Relaxed structures: Pnma Ca2Sn(001) on P42/nmc HfO2(001)

2 cells of Ca2Sn(001) on 6 of HfO2(001), with [010] along [110]; the film is strained by +0.0% and −4.4% in the plane and +1.4% along its normal. The learned potential PET-MAD placed the film on the substrate, for up to three pairs of terminations. DFT then relaxed up to 6 Å on each side of the interface, with the rest of the substrate held and the rest of the film rigid, and the same atoms of each slab alone.

The interface (40 Ca, 42 Hf, 84 O and 20 Sn atoms), relaxed in r2SCAN+rVV10:
186
Lattice="3.5642 3.5642 0 -10.6927 10.6927 0 0 0 56" pbc="T T F"
O -1.809 3.572 7.069
O 1.755 3.572 7.069
O -5.373 7.136 7.069
O -1.809 7.136 7.069
O -8.937 10.7 7.069
O -5.373 10.7 7.069
Hf 1.76 1.789 8.014
Hf -1.805 5.354 8.014
Hf 1.76 5.354 8.014
Hf -5.369 8.918 8.014
Hf -1.805 8.918 8.014
Hf -5.369 12.482 8.014
O -0.021 1.791 8.947
O -3.586 5.355 8.947
O -0.021 5.355 8.947
O -7.15 8.92 8.947
O -3.586 8.92 8.947
O -7.15 12.484 8.947
O -1.803 3.571 9.678
O 1.761 3.571 9.678
O -5.367 7.135 9.678
O -1.803 7.135 9.678
O -8.932 10.699 9.678
O -5.367 10.699 9.678
Hf -0.024 3.565 10.652
Hf 3.54 3.565 10.652
Hf -3.588 7.129 10.652
Hf -0.024 7.129 10.652
Hf -7.152 10.693 10.652
Hf -3.588 10.693 10.652
O -0.004 1.783 11.65
O -3.569 5.347 11.65
O -0.004 5.347 11.65
O -7.133 8.911 11.65
O -3.569 8.911 11.65
O -7.133 12.476 11.65
O -1.78 3.564 12.248
O 1.784 3.564 12.248
O -5.345 7.129 12.248
O -1.78 7.129 12.248
O -8.909 10.693 12.248
O -5.345 10.693 12.248
Hf -1.782 1.782 13.262
Hf 1.782 1.782 13.262
Hf -5.346 5.346 13.262
Hf -1.782 5.346 13.262
Hf -8.911 8.911 13.262
Hf -5.346 8.911 13.262
O 0 1.782 14.3
O -3.564 5.346 14.3
O 0 5.346 14.3
O -7.128 8.911 14.3
O -3.564 8.911 14.3
O -7.128 12.475 14.3
O -1.782 3.564 14.799
O 1.782 3.564 14.799
O -5.346 7.128 14.799
O -1.782 7.128 14.799
O -8.911 10.693 14.799
O -5.346 10.693 14.799
Hf 0 0 15.838
Hf -3.564 3.564 15.838
Hf 0 3.564 15.838
Hf -7.128 7.128 15.838
Hf -3.564 7.128 15.838
Hf -7.128 10.693 15.838
O 0 1.782 16.876
O -3.564 5.346 16.876
O 0 5.346 16.876
O -7.128 8.911 16.876
O -3.564 8.911 16.876
O -7.128 12.475 16.876
O -1.782 3.564 17.375
O 1.782 3.564 17.375
O -5.346 7.128 17.375
O -1.782 7.128 17.375
O -8.911 10.693 17.375
O -5.346 10.693 17.375
Hf -1.782 1.782 18.414
Hf 1.782 1.782 18.414
Hf -5.346 5.346 18.414
Hf -1.782 5.346 18.414
Hf -8.911 8.911 18.414
Hf -5.346 8.911 18.414
O -0.018 1.693 19.438
O -3.591 5.254 19.415
O 0.015 5.584 19.368
O -7.139 8.916 19.444
O -3.544 9.155 19.405
O -7.111 12.65 19.376
O -1.719 3.646 19.956
O -1.875 7.177 20.029
O -5.422 10.735 20.021
O 1.673 3.48 20.056
O -5.24 7.372 20.081
O -8.834 10.788 20.099
Hf -3.559 3.635 20.924
Hf -7.129 7.232 20.902
Hf -7.112 14.163 20.936
Hf -0.082 3.333 21.094
Hf -3.511 7.37 21.199
Hf -7.087 10.624 21.165
O -0.608 1.551 21.885
O -0.191 5.284 21.877
O -3.037 9.191 21.923
O -3.567 5.475 21.998
O -7.064 12.458 21.977
O -7.478 8.853 22.064
O -2.002 3.533 22.561
O -1.773 7.257 22.814
O -5.585 10.524 22.791
O 1.219 3.228 22.906
O -4.944 7.466 22.901
O -9.232 10.823 23.009
Hf 1.435 5.21 23.351
Hf -1.83 5.359 23.446
Hf -5.586 12.439 23.618
Hf -5.224 5.591 23.667
Hf -5.421 8.979 24.104
Hf 1.407 1.725 24.246
O -3.475 9.56 24.411
O -0.664 1.63 24.619
O -0.18 5.341 24.642
O -3.369 5.23 24.683
O -7.259 12.197 24.695
O -7.449 9.038 24.803
Ca -3.787 10.816 26.312
Ca 1.505 5.248 26.528
Ca -7.328 10.751 26.685
Ca -2.439 5.512 26.846
Sn -4.533 7.833 26.858
Sn 1.065 2.203 27.18
Ca -2.189 8.97 28.612
Ca -7.194 14.068 28.657
Sn 0.003 6.753 28.91
Sn -5.071 11.925 28.94
Ca -0.268 3.476 29.683
Ca -5.602 8.857 29.783
Ca -8.202 11.481 30.821
Ca -2.878 6.116 30.851
Sn 2.826 3.986 31.667
Sn -2.52 9.333 31.667
Ca 0.569 6.247 32.029
Ca -4.777 11.594 32.029
Ca 0.562 2.686 33.401
Ca -4.785 8.033 33.401
Sn -1.696 4.948 33.766
Sn -7.042 10.294 33.766
Ca -1.341 8.149 34.552
Ca -6.687 13.495 34.552
Ca 1.336 5.475 35.714
Ca -4.01 10.822 35.714
Sn 0.982 2.27 36.496
Sn -4.365 7.617 36.496
Ca -2.11 5.36 36.862
Ca -7.456 10.706 36.862
Ca 3.244 3.574 38.237
Ca -2.102 8.92 38.237
Sn 0.155 6.659 38.597
Sn -5.192 12.005 38.597
Ca -0.202 3.454 39.385
Ca -5.548 8.8 39.385
Ca -2.876 6.128 40.548
Ca -8.223 11.474 40.548
Sn 2.826 3.986 41.333
Sn -2.52 9.333 41.333
Ca 0.569 6.247 41.696
Ca -4.777 11.594 41.696
Ca 0.562 2.686 43.068
Ca -4.785 8.033 43.068
Sn -1.696 4.948 43.432
Sn -7.042 10.294 43.432
Ca -1.323 8.134 44.259
Ca -6.67 13.48 44.259
Ca 1.354 5.46 45.361
Ca -3.993 10.806 45.361
Sn 0.974 2.274 46.198
Sn -4.372 7.621 46.198
Ca -2.158 5.403 46.522
Ca -7.504 10.749 46.522
Ca 3.355 3.453 47.982
Ca -1.991 8.799 47.982
Sn 0.228 6.581 48.15
Sn -5.119 11.927 48.15
Ca -0.414 3.662 48.841
Ca -5.76 9.009 48.841

The strained slab of Pnma Ca2Sn(001) alone (40 Ca and 20 Sn atoms), relaxed in r2SCAN+rVV10:
60
Lattice="3.5642 3.5642 0 -10.6927 10.6927 0 0 0 35.84" pbc="T T F"
Ca 1.582 5.311 6.639
Ca -3.764 10.657 6.639
Sn 0.939 2.39 7.29
Sn -4.407 7.736 7.29
Ca -2.181 5.51 7.516
Ca -7.527 10.856 7.516
Ca 3.31 3.583 8.968
Ca -2.036 8.929 8.968
Sn 0.189 6.704 9.265
Sn -5.158 12.051 9.265
Ca -0.192 3.521 10.108
Ca -5.538 8.868 10.108
Ca -2.87 6.2 11.253
Ca -8.217 11.546 11.253
Sn 2.844 4.047 12.041
Sn -2.502 9.393 12.041
Ca 0.588 6.308 12.403
Ca -4.759 11.654 12.403
Ca 0.58 2.747 13.775
Ca -4.766 8.093 13.775
Sn -1.678 5.008 14.14
Sn -7.024 10.354 14.14
Ca -1.323 8.21 14.926
Ca -6.669 13.556 14.926
Ca 1.354 5.536 16.088
Ca -3.992 10.882 16.088
Sn 1 2.331 16.87
Sn -4.346 7.677 16.87
Ca -2.092 5.42 17.236
Ca -7.438 10.767 17.236
Ca 3.263 3.634 18.611
Ca -2.084 8.981 18.611
Sn 0.173 6.719 18.971
Sn -5.173 12.066 18.971
Ca -0.184 3.514 19.759
Ca -5.53 8.861 19.759
Ca -2.858 6.188 20.922
Ca -8.205 11.535 20.922
Sn 2.844 4.047 21.707
Sn -2.502 9.393 21.707
Ca 0.588 6.308 22.07
Ca -4.759 11.654 22.07
Ca 0.58 2.747 23.442
Ca -4.766 8.093 23.442
Sn -1.678 5.008 23.806
Sn -7.024 10.354 23.806
Ca -1.305 8.195 24.633
Ca -6.652 13.541 24.633
Ca 1.372 5.52 25.735
Ca -3.974 10.867 25.735
Sn 0.993 2.335 26.572
Sn -4.354 7.681 26.572
Ca -2.14 5.464 26.896
Ca -7.486 10.81 26.896
Ca 3.374 3.514 28.356
Ca -1.973 8.86 28.356
Sn 0.246 6.642 28.524
Sn -5.1 11.988 28.524
Ca -0.396 3.723 29.215
Ca -5.742 9.069 29.215
